Relaxed structures from a DFT study of interstitial Ta in GaAl7N8 (Cm)

They can include metastable forms and reference structures, such as a clean host or a free molecule. Learned potentials proposed many of the starting structures, and made any amorphous part.

A periodic cell (Al56Ga8N64Ta, charge +1, atomic moments summing to 1.4 μB), relaxed in r2SCAN:
129
Lattice="-10.0192 -6.2314 0.0014 10.0192 -6.2314 -0.0014 -0.0004 -6.2314 10.7936" pbc="T T T"
N -1.922 -9.373 0
Al -0.007 -9.363 0.031
N -6.895 -6.232 0.004
Al -4.956 -6.231 0.01
Al 4.995 -6.231 -0.001
N -1.922 -3.09 0
Al -0.007 -3.099 0.03
N -2.403 -6.231 0.07
Al -2.515 -10.923 0.904
N 0.616 -10.895 0.925
Al 2.518 -10.919 0.903
Al -2.678 -7.899 0.866
Al -7.502 -7.776 0.904
N -4.514 -7.823 0.949
Al 2.514 -7.818 0.94
Al 7.504 -7.771 0.903
N 5.604 -7.742 0.923
N 5.604 -4.72 0.922
N -4.514 -4.639 0.949
Al -2.678 -4.564 0.866
Al 2.513 -4.645 0.939
N 0.616 -1.567 0.924
N 0.663 -7.983 1.086
N 0.663 -4.48 1.084
Ta -0.716 -6.232 1.441
Al 0.011 -13.985 2.698
Al -4.997 -10.908 2.712
N -1.895 -10.904 2.697
Al 0.011 -10.941 2.699
N 3.101 -10.919 2.712
Al 4.977 -10.898 2.72
N -6.919 -7.776 2.713
Al -5.042 -7.797 2.722
N -1.863 -7.798 2.677
N 3.124 -7.794 2.727
Al 5.023 -7.786 2.711
N 8.124 -7.791 2.696
N -1.863 -4.666 2.677
N 3.124 -4.669 2.727
Al 0.117 -8.01 2.862
Al 0.117 -4.454 2.86
Al -2.481 -12.463 3.607
N 0.592 -12.463 3.602
Al 2.486 -12.463 3.603
Al -2.514 -9.362 3.594
Al 2.57 -9.377 3.629
Al -7.449 -9.318 3.63
N -4.408 -9.346 3.604
N 5.611 -9.349 3.602
Al 7.505 -9.332 3.592
N -4.39 -6.232 3.552
Al -2.526 -6.231 3.632
N 0.576 -6.232 3.555
Al 2.522 -6.232 3.595
N 5.644 -6.231 3.568
N 0.687 -9.48 3.667
N 0.687 -2.983 3.666
Ga -0.009 -15.565 5.441
Ga -5.011 -12.462 5.404
N -1.889 -12.463 5.404
Al 0.02 -12.463 5.392
N 3.063 -12.463 5.4
Ga 5.011 -12.463 5.402
N -6.878 -9.353 5.415
Al -4.981 -9.351 5.409
Ga -0.009 -9.361 5.442
N -1.955 -9.349 5.393
N 3.141 -9.341 5.413
Al 5.038 -9.342 5.407
N 8.065 -9.345 5.392
N -1.89 -6.231 5.393
Al 0.007 -6.231 5.406
N 3.046 -6.231 5.396
Al -2.499 -14.006 6.311
N 0.638 -14.001 6.284
Al 2.53 -14.032 6.297
Al -7.503 -10.9 6.309
N -4.386 -10.876 6.327
Al -2.499 -10.919 6.311
N 0.637 -10.925 6.284
Al 2.53 -10.894 6.297
N 5.654 -10.876 6.306
Al 7.535 -10.907 6.302
N -4.365 -7.818 6.308
Al -2.485 -7.787 6.303
N 0.617 -7.754 6.319
Al 2.516 -7.794 6.307
N 5.633 -7.818 6.325
N 0.617 -4.708 6.319
Al 0.017 -14.053 8.019
Al 0.017 -10.872 8.019
N 3.186 -14.072 8.069
N -1.874 -13.999 8.111
Al -10.008 -10.91 8.11
N -6.919 -10.899 8.099
Al -5.024 -10.905 8.097
N -1.874 -10.927 8.11
N 3.186 -10.854 8.069
Al 5.063 -10.878 8.081
N 8.128 -10.908 8.094
Al -4.957 -7.817 8.082
N -1.892 -7.786 8.095
Al 0.011 -7.782 8.108
N 3.1 -7.795 8.098
Al 4.996 -7.79 8.095
N 0.871 -12.462 8.544
Al 2.715 -12.463 8.87
Al -2.474 -15.574 8.989
N 0.587 -15.559 9.003
Al 2.498 -15.578 8.985
Al -7.484 -12.463 9.006
N -4.46 -12.463 8.966
Al -2.563 -12.463 9.009
N 5.589 -12.463 8.99
Al 7.507 -12.463 8.988
N -4.365 -9.362 8.959
Al -2.475 -9.352 8.989
N 0.587 -9.366 9.002
Al 2.498 -9.348 8.985
N 5.654 -9.332 8.958
N 0.632 -6.231 8.959
Ga 0.412 -12.463 10.262
N 3.031 -15.574 10.782
Ga 4.959 -15.542 10.77
N 3.035 -12.464 10.771
N 8.057 -12.463 10.783
N 3.03 -9.352 10.782
Ga 4.959 -9.383 10.77
Ga -0.002 -6.231 10.789

A periodic cell (Al56Ga8N64Ta, charge -1), relaxed in r2SCAN:
129
Lattice="-10.0192 -6.2314 0.0014 10.0192 -6.2314 -0.0014 -0.0004 -6.2314 10.7936" pbc="T T T"
N -1.92 -9.347 0
Al -0.013 -9.347 0.019
N 3.022 -9.347 0.005
Ga 4.979 -9.347 0.002
Al -2.528 -10.91 0.877
N 0.585 -10.886 0.929
Al 2.477 -10.915 0.907
Al -7.556 -7.781 0.885
Al -2.528 -7.785 0.877
N 0.585 -7.807 0.929
Al 2.477 -7.779 0.908
N 5.639 -7.76 0.894
Al 7.525 -7.793 0.886
N -4.424 -7.747 0.892
N -4.381 -4.703 0.895
Al -2.495 -4.67 0.887
Al 2.463 -4.682 0.884
N 5.595 -4.716 0.89
N 0.578 -4.636 0.909
N 0.578 -1.594 0.909
Al -5.106 -7.759 2.639
Al 4.914 -4.706 2.637
Al 0.003 -14.013 2.7
N 3.212 -10.968 2.651
N -1.945 -10.873 2.667
N -6.985 -7.762 2.669
N -1.945 -7.823 2.666
Al 5.077 -7.756 2.669
N 8.113 -7.783 2.692
N 3.211 -7.727 2.652
Al -4.942 -4.708 2.67
N -1.907 -4.68 2.693
Al 0.003 -4.681 2.699
N 3.034 -4.702 2.668
Al -0.021 -10.842 2.751
Al -0.022 -7.853 2.751
N 0.959 -9.347 3.287
N -4.657 -9.348 3.433
Al -2.787 -9.348 3.425
Al 2.771 -9.348 3.44
N -4.367 -6.262 3.535
N 5.652 -6.202 3.534
N 0.615 -3.116 3.547
Al -2.481 -12.433 3.588
N 0.569 -12.44 3.595
Al 2.472 -12.447 3.573
Al -7.488 -9.348 3.592
N 5.604 -9.347 3.575
Al 7.521 -9.347 3.578
Al -2.481 -6.261 3.588
N 0.569 -6.254 3.594
Al 2.472 -6.248 3.573
N 3.091 -12.499 5.337
N -3.011 -9.348 5.334
Ga -1.243 -9.348 5.309
N 3.091 -6.196 5.337
N -1.947 -12.452 5.412
Al -0.011 -12.385 5.41
N -6.917 -9.347 5.391
Al -4.936 -9.347 5.393
Ta 0.863 -9.347 5.378
N 3.157 -9.348 5.391
Al 5.067 -9.347 5.392
N 8.049 -9.347 5.382
Al -0.011 -6.309 5.41
Ga -5.018 -6.218 5.352
N -1.948 -6.243 5.411
Ga 5.001 -6.244 5.351
Ga 0.001 -3.115 5.386
Al -2.501 -14.022 6.297
N 0.588 -13.982 6.294
Al 2.499 -14.033 6.282
Al -7.52 -10.893 6.283
N 5.617 -10.868 6.319
Al 7.519 -10.904 6.296
N 5.616 -7.826 6.319
N 0.588 -4.712 6.293
N 0.908 -11.136 6.448
N -4.59 -10.976 6.403
Al -2.727 -10.987 6.354
Al 2.723 -11.022 6.378
N -4.59 -7.718 6.402
Al -2.726 -7.708 6.354
Al 2.723 -7.672 6.378
N 0.908 -7.558 6.448
Al -0.023 -10.877 8.032
Al -0.024 -7.818 8.032
Al -4.949 -14.021 8.131
N -1.913 -14.011 8.091
Al -0.003 -14 8.081
N 3.027 -14.017 8.119
Al 4.914 -14.003 8.145
N -6.993 -10.909 8.12
Al -5.105 -10.923 8.148
N -1.945 -10.913 8.079
Al 5.07 -10.905 8.13
N 8.107 -10.915 8.089
N -1.946 -7.782 8.079
Al -0.003 -4.694 8.081
N 3.2 -10.905 8.165
N 3.2 -7.789 8.165
Al -2.463 -15.579 8.993
N 0.541 -15.578 8.995
Al 2.434 -15.578 9.001
Al -7.551 -12.479 9.002
N -4.418 -12.454 9.014
Al -2.521 -12.457 8.995
N 5.602 -12.472 9.012
Al 7.498 -12.469 8.993
N 0.579 -12.438 8.962
Al 2.469 -12.447 9.001
N -4.44 -9.347 8.954
Al -2.535 -9.347 8.971
N 0.596 -9.347 8.974
Al 2.504 -9.347 8.984
N 5.673 -9.348 8.97
N 0.579 -6.256 8.962
N -6.937 -12.458 10.789
Al -5.03 -12.457 10.785
N -1.971 -12.462 10.784
Ga -0.024 -12.469 10.79
N 3.082 -12.468 10.788
Al 4.99 -12.469 10.784
N 8.049 -12.464 10.783
Ga 9.995 -12.456 10.788
N -1.916 -9.347 10.767
Al -0.011 -9.347 10.767
N 3.027 -9.347 10.791
Ga 4.98 -9.347 10.783

A periodic cell (Al56Ga8N64Ta, charge +5), relaxed in r2SCAN:
129
Lattice="-10.0192 -6.2314 0.0014 10.0192 -6.2314 -0.0014 -0.0004 -6.2314 10.7936" pbc="T T T"
Al -5.028 -6.269 0.001
N 7.772 -6.203 0.003
N -1.918 -3.143 0.004
Ta 5.528 -6.131 0.059
Ga -4.796 -3.343 0.127
N 0.592 -10.851 0.909
Al 2.5 -10.921 0.919
Al -7.532 -7.783 0.921
Al -2.505 -7.769 0.915
N 0.611 -7.813 0.929
N -4.397 -7.744 0.929
Al -2.43 -4.728 0.944
N 0.658 -4.665 0.909
Al 2.531 -4.646 0.932
N 0.559 -1.586 0.917
Al -2.373 -10.772 0.981
N 5.638 -7.856 0.97
Al 7.645 -7.861 0.968
N -4.332 -4.837 1.001
N 5.674 -4.513 1.026
Al 2.432 -7.802 1.06
Al 0.023 -14.019 2.737
N -1.861 -10.892 2.731
Al 0.033 -10.896 2.736
N 3.117 -10.894 2.685
N -6.909 -7.783 2.693
Al -5.005 -7.782 2.709
N -1.899 -7.789 2.698
Al -0.013 -7.785 2.727
N 3.136 -7.786 2.739
N 8.14 -7.787 2.728
N -1.859 -4.665 2.71
Al 0.034 -4.674 2.714
N 3.132 -4.689 2.694
Al -5.015 -10.876 2.81
Al 5.014 -10.927 2.754
Al 5.01 -7.803 2.809
Al -2.462 -12.453 3.624
N 0.61 -12.459 3.605
Al 2.504 -12.463 3.593
Al 2.523 -9.355 3.624
N 5.624 -9.361 3.604
Al 7.532 -9.356 3.611
Al -7.492 -9.336 3.599
N -4.402 -9.331 3.603
Al -2.499 -9.332 3.608
N 0.644 -9.336 3.556
N -4.367 -6.235 3.554
Al -2.47 -6.224 3.596
N 0.612 -6.233 3.592
Al 2.497 -6.226 3.617
N 5.656 -6.223 3.556
N 0.646 -3.115 3.561
Ga 5.013 -12.424 5.347
Ga 0.004 -15.569 5.393
Ga -5.004 -12.451 5.419
N -1.895 -12.454 5.412
Al 0.009 -12.456 5.405
N 3.069 -12.457 5.403
Al -4.997 -9.357 5.366
N -1.929 -9.358 5.387
N -6.896 -9.342 5.407
Ga 0.014 -9.349 5.388
N 3.12 -9.341 5.4
Al 5.021 -9.332 5.399
N 8.078 -9.328 5.398
N -1.875 -6.209 5.386
Al 0.023 -6.221 5.387
N 3.07 -6.232 5.392
N -4.321 -7.811 6.168
Al -2.428 -7.781 6.224
Al -2.506 -14.005 6.298
N 0.638 -13.982 6.337
Al 2.506 -14.02 6.256
Al -7.517 -10.914 6.265
Al -2.498 -10.9 6.298
N 0.615 -10.934 6.326
Al 2.495 -10.883 6.271
N 5.637 -10.865 6.297
Al 7.528 -10.89 6.266
N -4.397 -10.843 6.341
N 0.614 -7.751 6.313
Al 2.507 -7.79 6.293
N 5.622 -7.81 6.322
N 0.622 -4.696 6.314
Al -4.815 -7.781 7.848
Al 4.99 -10.82 8.022
Al -5.015 -13.996 8.087
N -1.916 -13.995 8.095
Al -0.039 -14 8.079
N -6.93 -10.941 8.074
Al -5.038 -10.91 8.09
N -1.936 -10.887 8.108
Al -0.034 -10.886 8.08
N 3.116 -10.865 8.073
N 8.105 -10.88 8.076
N -1.927 -7.796 8.071
Al 0.001 -7.804 8.069
N 3.102 -7.791 8.095
Al -0.035 -4.674 8.054
N 3.176 -14.029 8.155
Al 2.334 -15.732 8.878
N 5.606 -12.471 8.885
Al 7.613 -12.447 8.886
Al 2.432 -12.345 8.89
N 0.53 -15.578 8.979
Al -2.491 -15.547 8.98
Al -7.524 -12.492 8.98
Al -2.527 -12.452 8.99
N 0.606 -12.451 8.95
N -4.436 -12.432 9.01
Al -2.47 -9.338 8.994
N 0.573 -9.344 8.99
Al 2.472 -9.323 8.972
N 5.629 -9.342 8.96
N -4.488 -9.231 9.025
N 0.56 -6.228 8.954
Al 3.921 -14.163 9.826
N 3.101 -15.523 10.744
N 3.308 -12.601 10.716
Ga -5.051 -15.46 10.757
N -1.896 -15.539 10.78
Al -0.015 -15.547 10.786
Ga -9.949 -12.453 10.794
N -6.944 -12.452 10.788
N -1.94 -12.472 10.781
Ga -0.014 -12.465 10.787
Al 0.019 -9.373 10.784
N 3.04 -9.355 10.781

A periodic cell (Al56Ga8N64Ta, atomic moments summing to 0.7 μB), relaxed in r2SCAN:
129
Lattice="-10.0192 -6.2314 0.0014 10.0192 -6.2314 -0.0014 -0.0004 -6.2314 10.7936" pbc="T T T"
Al 0.005 -9.347 0.009
N 3.045 -9.347 0.004
Ga -0.008 -6.236 0
Ga 10.011 -6.227 -0.001
N 3.046 -3.116 0.004
Al -2.513 -10.913 0.862
N 0.606 -10.884 0.922
Al 2.501 -10.917 0.898
Al -7.545 -7.783 0.889
Al -2.513 -7.782 0.862
N 0.606 -7.81 0.922
Al 2.501 -7.777 0.898
N 5.655 -7.758 0.892
Al 7.54 -7.795 0.883
N -4.407 -7.747 0.895
N -4.364 -4.704 0.893
Al -2.479 -4.668 0.884
Al 2.475 -4.68 0.888
N 5.612 -4.716 0.893
N 0.59 -4.638 0.914
N 0.59 -1.593 0.913
N 3.219 -10.966 2.65
Al -5.112 -7.748 2.634
Al 4.908 -4.716 2.633
N -1.931 -10.861 2.666
Al 0 -10.865 2.721
Al -10.006 -7.784 2.705
N -6.982 -7.76 2.674
N -1.93 -7.834 2.666
Al 0.001 -7.829 2.721
Al 5.09 -7.756 2.665
N 8.122 -7.78 2.692
N 3.219 -7.729 2.65
Al -4.928 -4.707 2.667
N -1.898 -4.683 2.692
Al 0.013 -4.678 2.704
N 3.037 -4.704 2.672
Al -2.851 -9.347 3.346
N 0.952 -9.347 3.311
N -4.683 -9.347 3.434
Al 2.799 -9.347 3.427
N -4.358 -6.263 3.536
N 5.661 -6.2 3.535
Al -2.471 -12.434 3.586
N 0.579 -12.436 3.599
Al 2.481 -12.447 3.574
Al -7.483 -9.348 3.59
N 5.605 -9.347 3.578
Al 7.529 -9.347 3.577
Al -2.471 -6.261 3.586
N 0.579 -6.258 3.599
Al 2.481 -6.248 3.574
N 0.623 -3.116 3.553
Ga -1.23 -9.352 5.091
N 3.088 -12.494 5.344
N -2.965 -9.349 5.317
N 3.087 -6.201 5.345
N -1.93 -12.443 5.408
Al 0.003 -12.394 5.415
N -6.908 -9.347 5.388
Al -4.93 -9.348 5.39
Ta 0.901 -9.348 5.353
N 3.159 -9.347 5.398
Al 5.083 -9.347 5.394
N 8.052 -9.348 5.381
N -1.93 -6.253 5.408
Al 0.003 -6.3 5.416
Ga -5.014 -6.22 5.354
Ga 5.005 -6.244 5.353
Ga 0.003 -3.115 5.386
Al -2.486 -14.02 6.294
N 0.601 -13.983 6.296
Al 2.511 -14.038 6.285
Al -2.713 -10.988 6.342
Al -7.508 -10.887 6.286
N 5.628 -10.869 6.315
Al 7.533 -10.906 6.292
N 5.628 -7.825 6.316
Al -2.711 -7.709 6.34
N 0.601 -4.711 6.296
N -4.57 -10.965 6.393
Al 2.726 -11.027 6.392
N -4.569 -7.729 6.392
Al 2.724 -7.667 6.392
N 0.885 -11.091 6.456
N 0.884 -7.604 6.455
Al -4.934 -14.019 8.13
N -1.896 -14.008 8.086
Al 0.012 -14.009 8.082
N 3.047 -14.021 8.116
Al 4.932 -14.006 8.14
N -6.973 -10.905 8.117
Al -5.088 -10.921 8.142
N -1.908 -10.899 8.051
Al 0.01 -10.904 8.084
Al 5.085 -10.908 8.128
N 8.123 -10.918 8.084
N -1.908 -7.796 8.05
Al 0.009 -7.791 8.083
Al 0.011 -4.686 8.082
N 3.21 -10.908 8.17
N 3.21 -7.786 8.17
N -4.417 -9.348 8.946
Al -2.449 -15.579 8.985
N 0.56 -15.579 8.993
Al 2.453 -15.578 9.002
Al -7.523 -12.468 9.009
Al -2.501 -12.451 8.98
N 0.607 -12.456 8.971
Al 2.497 -12.458 9.008
N 5.623 -12.477 9.006
Al 7.518 -12.476 8.979
N -4.396 -12.45 9.008
Al -2.515 -9.348 8.964
N 0.613 -9.347 8.98
Al 2.526 -9.347 8.995
N 5.687 -9.348 8.965
N 0.606 -6.239 8.971
N -1.902 -15.579 10.787
Ga 5.003 -15.578 10.79
N -6.919 -12.463 10.792
Al -5.012 -12.455 10.781
N -1.954 -12.459 10.774
N 3.1 -12.462 10.791
Al 5.008 -12.47 10.78
N 8.065 -12.467 10.773
N -1.9 -9.347 10.76
Al 0.003 -9.347 10.775
Ga 4.998 -9.347 10.78

A periodic cell (Al56Ga8N64Ta, charge +2, atomic moments summing to 2.1 μB), relaxed in r2SCAN:
129
Lattice="-10.0192 -6.2314 0.0014 10.0192 -6.2314 -0.0014 -0.0004 -6.2314 10.7936" pbc="T T T"
N -1.933 -9.333 0.011
Al -0.01 -9.335 0.007
N -1.988 -6.237 0.006
Ga -0.034 -6.237 0.004
N -2.142 -3.08 0.047
Al -2.515 -10.888 0.913
N 0.594 -10.869 0.933
Al 2.49 -10.882 0.903
N -4.49 -7.76 0.936
Al -2.538 -7.794 0.918
N 0.599 -7.808 0.937
Al 2.502 -7.798 0.915
Al -7.338 -7.701 0.859
N 5.464 -7.723 0.907
Al 7.299 -7.696 0.856
N -4.46 -4.713 0.941
Al -2.615 -4.707 0.866
N 5.585 -4.7 0.921
N 0.781 -1.518 0.892
Al 2.579 -4.762 0.966
N 0.665 -4.656 0.983
Ta -0.77 -2.946 1.721
Al -4.977 -10.923 2.725
N -1.916 -10.902 2.709
Al -0.014 -10.893 2.709
N 3.116 -10.867 2.692
Al 4.99 -10.891 2.707
N -7.046 -7.762 2.749
Al -5.025 -7.78 2.739
N -1.924 -7.784 2.707
Al -0.014 -7.838 2.71
N 3.11 -7.796 2.708
Al 5.009 -7.783 2.718
N 7.861 -7.809 2.664
N -1.875 -4.655 2.703
N 3.143 -4.718 2.731
Al -9.157 -7.67 2.791
Al 0.124 -4.873 2.827
Al -2.501 -12.476 3.598
N 0.613 -9.36 3.574
N 5.535 -9.363 3.627
N -4.45 -9.336 3.608
Al -2.521 -9.346 3.611
Al 2.507 -9.327 3.61
Al 2.547 -6.29 3.637
N -4.414 -6.224 3.567
Al -2.506 -6.229 3.61
N 5.619 -6.227 3.587
N 0.696 -3.171 3.559
N 0.696 -12.356 3.674
Al 2.599 -12.309 3.697
Al -7.406 -9.442 3.67
Al 7.39 -9.327 3.67
N 0.643 -6.35 3.674
Ga -0.012 -15.569 5.412
Ga -5.004 -12.454 5.42
N -1.894 -12.459 5.396
Al 0 -12.454 5.423
N 3.103 -12.455 5.449
Ga 5.048 -12.456 5.436
N -6.889 -9.351 5.438
Ga -0.001 -9.352 5.411
Al -4.98 -9.347 5.436
N -1.958 -9.342 5.403
N 3.089 -9.345 5.417
Al 4.989 -9.344 5.424
N 8.07 -9.339 5.401
Al -0.002 -6.255 5.448
N -1.905 -6.227 5.401
N 3.064 -6.224 5.421
Al -2.495 -14.006 6.306
N 0.625 -13.986 6.318
Al 2.519 -14.021 6.324
Al -7.515 -10.905 6.328
N -4.381 -10.873 6.335
Al -2.491 -10.903 6.315
N 0.618 -10.942 6.332
Al 2.504 -10.902 6.316
N 5.648 -10.858 6.322
Al 7.532 -10.9 6.311
N -4.381 -7.818 6.339
Al -2.492 -7.789 6.322
N 0.615 -7.763 6.34
Al 2.503 -7.779 6.303
N 5.637 -7.821 6.316
N 0.609 -4.702 6.32
Al -0.005 -17.13 8.106
Al -4.971 -13.991 8.087
N -1.903 -14.011 8.099
Al -0.004 -14.016 8.103
N 3.1 -14.021 8.11
Al 5.001 -14.022 8.107
N -6.914 -10.888 8.104
Al -5.013 -10.891 8.1
N -1.887 -10.888 8.115
Al -0.002 -10.908 8.093
N 3.158 -10.934 8.079
Al 5.047 -10.919 8.086
N 8.116 -10.902 8.103
N -1.887 -7.788 8.115
Al 0.001 -7.782 8.102
N 3.157 -7.751 8.079
Al 2.621 -9.346 8.832
N 0.714 -9.349 8.872
Al -2.49 -15.571 8.994
N 0.575 -15.572 9
Al 2.48 -15.573 8.996
Al -2.505 -12.45 8.981
N 0.611 -12.452 8.972
Al 2.506 -12.465 8.989
N 5.605 -12.463 8.994
Al 7.506 -12.46 8.983
Al -7.503 -12.44 8.978
N -4.401 -12.446 8.994
N -4.408 -9.343 8.953
Al -2.507 -9.336 9.02
N 5.611 -9.339 8.96
N 0.621 -6.23 8.963
Al 0.853 -9.353 10.654
N 3.024 -15.576 10.788
Ga 4.975 -15.577 10.777
N 3.076 -12.47 10.784
N -6.885 -12.408 10.766
Al -5.004 -12.435 10.769
Al 4.961 -12.447 10.764
N 8.037 -12.439 10.789
Ga 9.985 -12.439 10.786
N 2.917 -9.366 10.763
Ga 5.014 -9.362 10.777

A periodic cell (Al56Ga8N64Ta, charge +4, atomic moments summing to 0.7 μB), relaxed in r2SCAN:
129
Lattice="-10.0192 -6.2314 0.0014 10.0192 -6.2314 -0.0014 -0.0004 -6.2314 10.7936" pbc="T T T"
Al -5.034 -6.274 0
Ga -10.012 -6.228 0.001
Ga -0.043 -6.231 0.006
N -1.907 -3.162 0.001
Ga -4.821 -3.304 0.084
N 0.582 -10.865 0.91
Al 2.487 -10.923 0.922
Al -7.543 -7.788 0.918
N -4.416 -7.763 0.925
Al -2.527 -7.785 0.914
N 0.552 -7.828 0.942
Al -2.461 -4.731 0.939
N 0.627 -4.665 0.92
Al 2.511 -4.674 0.921
N 0.55 -1.586 0.919
Al -2.448 -10.797 0.974
N 5.71 -7.909 1.037
Al 7.659 -7.895 0.99
N -4.365 -4.818 0.979
N 5.632 -4.579 0.997
Al 2.361 -7.78 1.096
Al 0.026 -14.025 2.742
N -1.885 -10.903 2.722
Al 0.009 -10.904 2.728
N 3.103 -10.897 2.691
Al 5.004 -10.927 2.741
N -6.924 -7.787 2.698
Al -5.019 -7.794 2.704
N -1.93 -7.8 2.703
Al -0.051 -7.793 2.738
N 3.121 -7.789 2.748
N 8.153 -7.799 2.749
N -1.885 -4.675 2.712
Al 0.012 -4.678 2.715
N 3.107 -4.694 2.699
Al -5.033 -10.897 2.77
Al 5.008 -7.812 2.806
Al -2.476 -12.464 3.621
N 0.602 -12.459 3.609
Al 2.496 -12.467 3.6
Al 2.506 -9.358 3.627
N 5.609 -9.37 3.616
Al 7.517 -9.364 3.616
Al -7.501 -9.347 3.601
N -4.425 -9.35 3.597
Al -2.525 -9.347 3.606
N 0.624 -9.344 3.556
N -4.392 -6.243 3.556
Al -2.498 -6.233 3.599
N 0.591 -6.242 3.595
Al 2.481 -6.226 3.624
N 5.644 -6.232 3.563
N 0.636 -3.124 3.567
Ga -5.016 -12.461 5.414
N -1.905 -12.463 5.412
Al -0.002 -12.461 5.407
N 3.06 -12.461 5.411
Ga 5.009 -12.442 5.364
Al -5.009 -9.367 5.369
N -1.948 -9.367 5.386
Ga -0.003 -9.354 5.39
N -6.909 -9.344 5.415
N 3.104 -9.344 5.401
Al 5.006 -9.338 5.401
N 8.07 -9.334 5.401
Ga 10.015 -9.344 5.395
N -1.896 -6.221 5.391
Al 0.005 -6.228 5.391
N 3.056 -6.235 5.397
N -4.353 -7.83 6.206
Al -2.457 -7.795 6.237
Al -2.516 -14.013 6.302
N 0.627 -13.987 6.342
Al 2.497 -14.022 6.269
Al -7.521 -10.917 6.274
N -4.408 -10.861 6.332
Al -2.513 -10.911 6.298
N 0.606 -10.937 6.325
Al 2.488 -10.885 6.277
N 5.627 -10.864 6.288
Al 7.516 -10.894 6.268
N 0.606 -7.757 6.312
Al 2.498 -7.791 6.296
N 5.612 -7.818 6.323
N 0.617 -4.703 6.314
Al -4.841 -7.797 7.914
Al 4.996 -10.828 8.021
Al -5.026 -14.006 8.091
N -1.931 -14.008 8.098
Al -0.056 -14.008 8.083
N -6.93 -10.937 8.082
Al -5.028 -10.919 8.091
N -1.939 -10.906 8.099
Al -0.053 -10.889 8.077
N 3.11 -10.864 8.074
N 8.121 -10.87 8.065
N -1.909 -7.812 8.066
Al 0.003 -7.809 8.073
N 3.09 -7.788 8.096
Al -0.028 -4.672 8.058
N 3.151 -14.014 8.179
N 5.684 -12.434 8.809
Al 2.343 -15.726 8.895
Al 7.633 -12.447 8.855
Al 2.374 -12.307 8.906
Al -2.51 -15.56 8.983
N 0.531 -15.578 8.987
Al -7.533 -12.49 8.989
Al -2.54 -12.463 8.99
N 0.559 -12.451 8.952
N -4.445 -12.45 9.006
Al -2.466 -9.357 8.989
N 0.573 -9.354 8.988
N -4.426 -9.297 8.989
Al 2.472 -9.322 8.977
N 5.614 -9.342 8.959
N 0.557 -6.229 8.96
Al 3.775 -14.051 9.903
N -1.92 -15.561 10.784
Al -0.041 -15.568 10.791
Ga -5.063 -15.513 10.772
N 3.069 -15.505 10.759
N -6.951 -12.452 10.793
N -1.969 -12.483 10.784
N 3.126 -12.537 10.758
Ta 5.559 -12.482 10.782
N 7.806 -12.47 10.784
Al 0.016 -9.379 10.786
N 3.02 -9.358 10.785

A periodic cell (Al28Ga4N32Ta, charge +3, atomic moments summing to 1.4 μB), relaxed in r2SCAN:
65
Lattice="-5.0094 -6.2314 -5.3961 5.0094 -6.2314 5.3961 -5.0098 -6.2314 5.3975" pbc="T T T"
Al -5.017 -7.764 -2.592
N -4.361 -9.334 -1.787
Al -2.46 -3.087 -1.781
Al -2.475 -9.323 -1.729
N -4.392 -6.206 -1.739
Al -2.5 -6.205 -1.724
Ta -4.484 -12.382 0.036
N -2.127 -12.44 0.022
N -6.944 -9.356 0.032
Ga -5.015 -9.269 0.029
Al -4.983 -6.24 0.045
N -1.901 -3.122 0.022
Al -0.016 -3.091 0.035
Ga -0.045 -12.432 0.052
N -1.849 -9.297 0.061
N -1.898 -6.221 0.059
N 0.68 -7.807 0.837
Al -7.511 -10.898 0.943
Al -2.469 -7.757 0.944
Al -2.438 -4.678 0.94
N 0.649 -4.589 0.908
N 0.598 -10.865 0.962
Al -2.406 -10.793 0.991
N -4.349 -7.728 0.977
N 0.506 -1.562 0.993
N -4.321 -10.714 1.087
Al 0.182 -7.766 2.558
N -6.933 -10.9 2.735
Al -5.014 -7.779 2.719
N -1.872 -4.62 2.727
Al 0.025 -4.609 2.678
N -6.906 -13.99 2.788
Al -5.01 -14.023 2.786
N -1.875 -14.004 2.782
Al -5.057 -10.875 2.787
N -1.857 -10.899 2.758
Al 0.032 -10.895 2.757
N -1.855 -7.755 2.843
N 0.728 -6.197 3.379
Al 2.612 -6.19 3.497
N -4.392 -15.582 3.631
Al -2.502 -15.548 3.638
Al -2.481 -12.454 3.636
N -4.372 -12.433 3.557
Al -2.632 -9.45 3.569
N 0.616 -9.287 3.605
N -4.479 -6.204 3.606
Al -2.638 -6.058 3.571
N -4.455 -9.314 3.652
Al -1.187 -7.742 4.585
Al -4.966 -15.572 5.404
Ga -4.97 -12.423 5.395
N -1.873 -12.414 5.431
N -1.925 -9.225 5.399
N -1.986 -6.281 5.409
Ga 0.202 -9.5 5.498
Al -2.452 -14 6.286
Al -2.484 -10.868 6.323
N 0.683 -11.016 6.399
N 0.709 -7.924 6.445
Al 2.603 -7.851 6.401
Al -2.668 -7.748 6.523
N -1.881 -14.018 8.089
Al -0.003 -10.86 8.132
N -1.865 -10.826 8.095
